Relaxed structures from a DFT study of the aqueous cleavage of the Si-N bond of Si(OSiH3)2(NH2)-NHSiH3 (a cluster model of silicon oxynitride) by water (helped by H3PO4); 3 further explicit waters

They can include metastable forms and fragments. Learned potentials proposed many of the starting structures.

The reactants' complex (23 H, 2 N, 10 O, 1 P and 4 Si atoms, singlet), relaxed in B3LYP-D4 in a continuum of water:
40
pbc="F F F"
N -0.157 1.12 -1.044
Si 1.209 0.438 -0.072
O 2.549 0.785 -0.886
Si 3.543 1.375 -2.062
O 1.108 1.198 1.341
Si 1.466 2.475 2.327
N 1 -1.226 0.057
Si 1.758 -2.516 -0.826
O -1.501 -2.335 -2.878
O -2.431 0.225 0.221
P -2.626 -1.219 0.623
O -4.029 -1.353 1.407
O -1.51 -1.642 1.684
O -2.644 -2.259 -0.449
O -2.08 2.085 2.163
O -0.026 -0.155 -3.533
O -1.337 -0.003 3.726
H -0.136 0.735 -2.023
H -0.157 2.145 -1.106
H 4.428 0.28 -2.517
H 4.346 2.479 -1.492
H 2.721 1.871 -3.19
H 0.824 3.703 1.807
H 0.961 2.157 3.68
H 2.936 2.657 2.362
H -1.41 -1.023 2.477
H 2.157 -2.022 -2.165
H 2.972 -3.031 -0.141
H 0.79 -3.631 -0.958
H -0.986 -3.155 -2.885
H -1.893 -2.285 -1.966
H -1.075 0.824 -0.618
H -4.19 -0.643 2.053
H 0.28 -1.518 0.73
H -2.258 1.455 1.419
H -2.942 2.469 2.382
H -0.531 -0.98 -3.308
H 0.887 -0.451 -3.674
H -1.579 0.848 3.276
H -0.436 0.127 4.059

The products' complex (23 H, 2 N, 10 O, 1 P and 4 Si atoms, singlet), relaxed in B3LYP-D4 in a continuum of water:
40
pbc="F F F"
N 0.01 2.612 1.992
Si -0.9 0.91 1.508
O 0.542 0.148 1.868
Si 1.187 -1.011 2.842
O -0.947 1.443 -0.041
Si -1.553 2.178 -1.362
N 1.852 0.138 -0.838
Si 2.689 1.651 -1.38
O -3.582 -1.21 -0.849
O -0.261 -0.824 -2.24
P -0.404 -2.266 -1.815
O -1.877 -2.783 -2.17
O 0.583 -3.256 -2.365
O -0.299 -2.352 -0.218
O 3.052 -2.359 -1.485
O -1.76 -0.577 1.102
O -1.978 1.352 2.704
H 0.293 2.635 2.976
H -0.59 3.428 1.839
H 1.652 -0.397 4.11
H 0.181 -2.057 3.15
H 2.339 -1.61 2.128
H -0.495 2.262 -2.395
H -1.99 3.553 -1.008
H -2.72 1.441 -1.905
H 1.561 0.169 0.153
H 1.883 2.78 -0.881
H 4.037 1.628 -0.778
H 2.732 1.591 -2.852
H -2.582 -2.208 -1.745
H -0.845 -1.663 0.266
H 0.857 2.759 1.436
H 2.21 -2.763 -1.815
H 2.437 -0.724 -0.963
H 3.305 -2.898 -0.72
H -3.81 -0.423 -1.368
H -2.058 -1.107 1.856
H 0.974 -0.088 -1.396
H -2.97 -0.882 -0.144
H -2.752 0.78 2.804

An intermediate (23 H, 2 N, 10 O, 1 P and 4 Si atoms, singlet), relaxed in B3LYP-D4 in a continuum of water:
40
pbc="F F F"
N -0.438 -0.93 1.529
Si 0.96 -0.254 0.379
O 1.32 0.911 1.47
Si 1.2 2.446 2.036
O 1.728 -1.701 0.406
Si 1.867 -3.325 0.611
N 2.374 0.41 -0.811
Si 2.878 -0.682 -2.152
O -2.646 1.028 2.044
O -1.026 1.584 -2.571
P -1.391 0.868 -1.306
O -1.57 1.973 -0.173
O -2.576 -0.066 -1.348
O -0.132 0.013 -0.834
O -2.038 -2.574 -0.33
O -4.513 -0.191 0.532
O 1.416 2.738 -2.267
H -0.072 -1.325 2.399
H -1.438 -3.028 -0.939
H -0.101 2.638 2.719
H 1.323 3.414 0.921
H 2.301 2.657 3.004
H 1.701 -3.991 -0.702
H 0.83 -3.812 1.552
H 3.213 -3.612 1.156
H 3.194 0.634 -0.234
H 3.465 0.159 -3.219
H 1.687 -1.393 -2.65
H 3.888 -1.617 -1.619
H -2.949 1.659 2.714
H -3.457 0.61 1.653
H -1.118 -0.207 1.809
H -1.99 1.664 0.686
H -2.236 -1.71 -0.767
H -0.986 -1.665 1.05
H 2.069 1.318 -1.222
H -5.264 0.362 0.266
H -3.862 -0.124 -0.214
H 0.52 2.358 -2.457
H 1.867 2.765 -3.124

An intermediate (23 H, 2 N, 10 O, 1 P and 4 Si atoms, singlet), relaxed in B3LYP-D4 in a continuum of water:
40
pbc="F F F"
N -2.651 1.757 1.448
Si -1.089 1.515 0.307
O -1.954 0.501 -0.648
Si -2.239 -0.963 -1.331
O -1.095 3.121 -0.042
Si -1.618 4.391 -0.939
N 0.492 1.298 -0.858
Si 1.906 2.382 -0.574
O -0.29 0.955 1.629
O 3.324 -2.24 0.579
P 2.015 -1.569 0.874
O 1.098 -1.479 -0.438
O 1.221 -2.534 1.87
O 2.053 -0.158 1.407
O -1.076 -1.459 2.706
O 3.303 -4.518 -0.856
O 0.877 -3.723 -1.78
H -2.946 0.878 1.886
H -2.477 2.421 2.209
H -1.272 -1.215 -2.426
H -3.612 -0.942 -1.889
H -2.132 -2.035 -0.315
H -0.939 5.611 -0.448
H -3.087 4.54 -0.796
H -1.285 4.171 -2.367
H 0.778 0.303 -0.83
H 1.679 3.573 -1.42
H 3.132 1.676 -0.997
H 1.956 2.76 0.849
H 0.642 0.581 1.551
H 3.269 -5.27 -0.245
H -3.461 2.108 0.928
H 0.993 -2.328 -0.974
H -0.908 -0.531 2.423
H -1.138 -1.424 3.673
H 0.352 -2.161 2.203
H 3.356 -3.711 -0.277
H 0.161 1.445 -1.819
H 1.748 -4.132 -1.533
H 0.914 -3.595 -2.74

An intermediate (23 H, 2 N, 10 O, 1 P and 4 Si atoms, singlet), relaxed in B3LYP-D4 in a continuum of water:
40
pbc="F F F"
N 1.043 2.896 -1.77
Si 0.197 1.242 -1.05
O 0.587 0.531 -2.486
Si 0.115 -0.538 -3.635
O 1.442 1.162 0.062
Si 1.599 1.614 1.641
N -1.247 2.119 -0.736
Si -2.699 1.509 -0.01
O -1.578 -0.998 3.39
O 0.29 -1.613 1.509
P -0.224 -1.628 0.099
O -1.475 -2.551 -0.099
O -0.619 -0.224 -0.407
O 0.797 -2.269 -0.912
O 3.123 -1.137 -0.611
O 2.941 -2.117 1.953
O -3.332 -2.153 1.651
H 0.568 3.248 -2.608
H 1.079 3.671 -1.1
H -0.205 0.218 -4.873
H -1.087 -1.297 -3.221
H 1.228 -1.472 -3.924
H 2.693 0.822 2.241
H 1.947 3.057 1.704
H 0.337 1.401 2.385
H -1.286 3.104 -0.994
H -2.512 1.027 1.379
H -3.637 2.664 0.04
H -3.358 0.435 -0.793
H -1.688 -0.034 3.381
H 1.734 -1.875 -0.86
H 2.01 2.704 -2.045
H -3.983 -1.504 1.341
H 3.255 -1.477 0.308
H -2.805 -1.685 2.351
H -2.239 -2.396 0.563
H 1.965 -1.984 1.863
H -0.836 -1.17 2.758
H 3.061 -3.078 1.994
H 2.797 -0.226 -0.48

An intermediate (23 H, 2 N, 10 O, 1 P and 4 Si atoms, singlet), relaxed in B3LYP-D4 in a continuum of water:
40
pbc="F F F"
N 0.847 1.781 -0.002
Si -0.688 0.632 0.311
O -1.105 0.545 -1.344
Si -0.426 0.034 -2.739
O -1.682 1.997 0.611
Si -2.479 3.03 -0.373
N -2.117 -0.561 0.869
Si -3.171 -1.28 -0.401
O -0.275 0.755 2.175
O -0.292 -2.633 1.706
P 0.814 -2.083 0.852
O 0.997 -3.063 -0.399
O 0.393 -0.716 0.208
O 2.17 -1.878 1.512
O 2.049 0.232 3.108
O 3.317 -0.016 -0.186
O 2.912 -2.073 -1.996
H 1.725 1.244 -0.085
H 0.753 2.332 -0.86
H -1.299 0.472 -3.856
H -0.288 -1.441 -2.802
H 0.921 0.637 -2.922
H -3.011 4.128 0.474
H -3.621 2.389 -1.071
H -1.577 3.627 -1.394
H -1.664 -1.342 1.386
H -4.125 -2.165 0.308
H -2.326 -2.081 -1.302
H -3.903 -0.207 -1.094
H 0.656 0.577 2.573
H 3.024 -0.652 0.513
H 0.98 2.458 0.754
H 1.699 -2.746 -1.04
H 2.006 -0.027 4.041
H -0.637 1.559 2.582
H 2.19 -0.617 2.596
H 4.222 0.234 0.05
H -2.694 -0.069 1.561
H 3.134 -1.262 -1.478
H 2.569 -1.751 -2.843

An intermediate (23 H, 2 N, 10 O, 1 P and 4 Si atoms, singlet), relaxed in B3LYP-D4 in a continuum of water:
40
pbc="F F F"
N -1.815 -0.814 0.473
Si -0.399 0.402 -0.055
O -0.582 -0.12 -1.721
Si -1.451 0.603 -2.913
O -1.507 1.697 -0.305
Si -2.802 2.578 0.11
N 1.079 1.581 -0.613
Si 2.618 0.83 -1.19
O -0.122 0.829 1.634
O 0.028 -2.842 1.509
P 1.184 -2.218 0.793
O 1.761 -3.131 -0.353
O 0.834 -0.865 0.145
O 2.437 -1.994 1.717
O 2.275 0.365 2.772
O -0.756 -1.101 3.616
O 0.45 -2.512 -2.495
H -1.432 -1.705 0.826
H -2.393 -0.437 1.229
H -0.978 1.983 -3.191
H -2.908 0.638 -2.625
H -1.244 -0.212 -4.138
H -3.093 3.561 -0.963
H -2.558 3.318 1.379
H -4 1.717 0.307
H 0.712 2.215 -1.332
H 3.386 1.932 -1.82
H 2.32 -0.197 -2.2
H 3.364 0.317 -0.031
H -0.523 1.669 1.896
H -0.517 -1.855 3.037
H -2.443 -1.039 -0.302
H 1.287 -2.964 -1.242
H 2.138 0.341 3.731
H 1.392 0.622 2.387
H 2.424 -1.093 2.198
H -0.578 -0.337 3.027
H 1.286 2.199 0.181
H 1.027 -2.341 -3.255
H 0.1 -1.621 -2.225
